Relaxed structures: I4/mmm La2O2Te(103) on P4/nmm LaOF(100)

2 cells of La2O2Te(103) on 3 of LaOF(100), with [010] along [010]; the film is strained by −1.3% and −3.2% in the plane and +2.1% along its normal. The learned potential PET-MAD placed the film on the substrate, for up to three pairs of terminations. DFT then relaxed up to 6 Å on each side of the interface, with the rest of the substrate held and the rest of the film rigid, and the same atoms of each slab alone.

The interface (27 F, 55 La, 55 O and 14 Te atoms), relaxed in r2SCAN+rVV10:
151
Lattice="4.0587 0 0 0 17.3914 0 0 0 51.84" pbc="T T F"
O 0.004 0.122 6.776
F 0.006 2.889 6.848
O 0.004 5.92 6.776
F 0.006 8.686 6.848
O 0.004 11.717 6.776
F 0.006 14.483 6.848
La 2.029 1.296 6.865
La 2.029 7.093 6.865
La 2.029 12.89 6.865
La 4.058 4.572 8.705
La 4.058 10.369 8.705
La 4.058 16.166 8.705
O 2.028 0.053 8.774
F 2.03 2.913 8.796
O 2.028 5.85 8.774
F 2.03 8.71 8.796
O 2.028 11.647 8.774
F 2.03 14.508 8.796
F 0 2.899 10.828
O 0 5.788 10.822
F 0 8.696 10.828
O 0 11.585 10.822
F 0 14.494 10.828
O 0 17.382 10.822
La 2.028 1.248 10.862
La 2.028 7.046 10.862
La 2.028 12.843 10.862
O 2.029 0 12.864
F 2.029 2.899 12.864
La 0 4.543 12.864
O 2.029 5.797 12.864
F 2.029 8.696 12.864
La 0 10.34 12.864
O 2.029 11.594 12.864
F 2.029 14.493 12.864
La 0 16.137 12.864
O 0 0 14.893
La 2.029 1.254 14.893
F 0 2.899 14.893
O 0 5.797 14.893
La 2.029 7.052 14.893
F 0 8.696 14.893
O 0 11.594 14.893
La 2.029 12.849 14.893
F 0 14.493 14.893
O 2.029 0 16.923
F 2.029 2.899 16.923
La 0 4.543 16.923
O 2.029 5.797 16.923
F 2.029 8.696 16.923
La 0 10.34 16.923
O 2.029 11.594 16.923
F 2.029 14.493 16.923
La 0 16.137 16.923
O 0.001 5.806 18.941
La 2.03 7.066 18.9
F 0 8.676 18.906
O 4.058 11.619 18.923
La 2.029 12.881 18.932
La 2.03 1.232 18.967
F 0.001 2.9 18.957
F 4.058 14.54 18.994
O 0 17.382 19.021
F 2.031 2.931 20.902
F 2.029 8.71 20.905
O 2.028 11.611 20.925
La 0.002 4.564 21.003
O 2.031 5.792 20.96
La 4.057 10.355 20.98
F 2.028 14.534 20.978
O 2.03 0.046 21.125
La 0 16.166 21.173
F 0.002 2.9 22.721
La 2.032 7.116 22.836
O 4.056 11.684 22.8
F 4.056 14.418 22.805
La 2.025 12.79 22.877
La 2.031 1.482 22.95
F 0.002 8.679 23.023
O 0.004 5.862 23.187
O 0.002 0.264 23.417
O 2.036 6.768 25.157
La 0.006 5.729 25.687
O 0.013 15.142 25.67
La 0.01 0.052 26.004
Te 2.037 2.92 26.043
La 2.038 8.954 26.148
Te 0.012 11.641 26.174
La 2.041 14.405 26.463
O 0.009 7.948 26.777
O 2.041 16.675 26.893
O 0.011 0.668 28.4
O 2.039 9.28 28.4
La 0.011 2.931 29.067
Te 2.04 5.665 29.075
La 0.01 8.359 29.195
La 2.04 11.54 29.151
La 2.04 17.219 29.232
Te 0.011 14.357 29.256
O 2.04 2.046 29.925
O 0.011 10.632 29.95
O 0.011 3.377 31.452
O 2.04 12.073 31.452
La 0.01 5.615 32.166
Te 2.041 8.404 32.217
La 2.039 14.311 32.166
Te 0.011 17.1 32.217
La 2.041 2.496 32.273
La 0.011 11.192 32.273
O 2.039 4.738 32.991
O 0.01 13.434 32.991
O 0.011 6.109 34.506
O 2.04 14.805 34.506
La 0.01 8.347 35.22
La 2.039 17.043 35.22
Te 0.011 2.441 35.271
La 2.041 5.228 35.327
Te 2.041 11.136 35.271
La 0.011 13.924 35.327
O 2.039 7.47 36.045
O 0.01 16.166 36.045
O 2.04 0.145 37.56
O 0.011 8.841 37.56
La 2.039 2.383 38.274
Te 0.011 5.173 38.325
La 0.01 11.079 38.274
Te 2.041 13.868 38.325
La 2.041 7.96 38.38
La 0.011 16.655 38.38
O 0.01 1.506 39.099
O 2.039 10.202 39.099
O 2.039 2.862 40.596
O 0.01 11.558 40.596
La 2.037 5.102 41.26
La 0.008 13.797 41.26
La 0.009 1.954 41.44
Te 0.009 7.882 41.39
La 2.038 10.65 41.44
Te 2.039 16.578 41.39
O 0.009 4.234 42.097
O 2.038 12.93 42.097
O 2.038 5.549 43.621
O 0.008 14.245 43.621
Te 2.034 1.908 44.4
La 0.007 4.631 44.377
La 2.031 7.751 44.399
Te 0.005 10.603 44.4
La 2.037 13.326 44.377
La 0.002 16.446 44.399
O 0.008 6.868 45.117
O 2.038 15.563 45.117

The strained slab of I4/mmm La2O2Te(103) alone (28 La, 28 O and 14 Te atoms), relaxed in r2SCAN+rVV10:
70
Lattice="4.0587 0 0 0 17.3914 0 0 0 33.6" pbc="T T F"
O 2.042 6.655 6.911
O 0.013 15.35 6.911
La 0.01 5.761 7.629
La 2.04 14.457 7.629
La 0.012 0.19 7.676
Te 2.042 2.922 7.662
La 2.042 8.885 7.676
Te 0.013 11.617 7.662
O 0.013 7.964 8.421
O 2.042 16.66 8.421
O 0.013 0.604 9.957
O 2.043 9.3 9.957
La 0.014 2.885 10.625
La 2.043 11.581 10.625
Te 2.043 5.66 10.663
Te 0.014 14.356 10.663
La 0.013 8.429 10.786
La 2.042 17.124 10.787
O 2.043 1.98 11.476
O 0.014 10.675 11.476
O 0.015 3.354 12.98
O 2.044 12.049 12.98
La 0.013 5.592 13.694
Te 2.044 8.381 13.745
La 2.043 14.287 13.694
Te 0.015 17.076 13.745
La 2.044 2.472 13.8
La 0.015 11.168 13.8
O 2.043 4.715 14.519
O 0.013 13.41 14.519
O 0.015 6.086 16.034
O 2.044 14.781 16.034
La 0.013 8.323 16.748
La 2.043 17.019 16.748
Te 0.015 2.417 16.799
Te 2.044 11.113 16.799
La 2.044 5.204 16.854
La 0.015 13.9 16.854
O 2.043 7.446 17.573
O 0.013 16.142 17.573
O 2.044 0.122 19.088
O 0.015 8.817 19.088
La 2.043 2.36 19.802
La 0.013 11.055 19.802
Te 0.015 5.149 19.853
La 2.044 7.936 19.908
Te 2.044 13.845 19.853
La 0.015 16.632 19.908
O 0.013 1.482 20.627
O 2.043 10.178 20.627
O 2.043 2.839 22.124
O 0.013 11.534 22.124
La 2.04 5.078 22.788
La 0.011 13.774 22.788
Te 0.013 7.859 22.918
Te 2.042 16.554 22.918
La 0.012 1.931 22.968
La 2.041 10.626 22.968
O 0.012 4.211 23.625
O 2.041 12.906 23.625
O 2.041 5.526 25.149
O 0.012 14.221 25.149
Te 2.038 1.884 25.928
La 0.01 4.607 25.905
La 2.035 7.727 25.927
Te 0.008 10.58 25.928
La 2.04 13.303 25.905
La 0.005 16.423 25.927
O 0.012 6.844 26.645
O 2.041 15.54 26.645
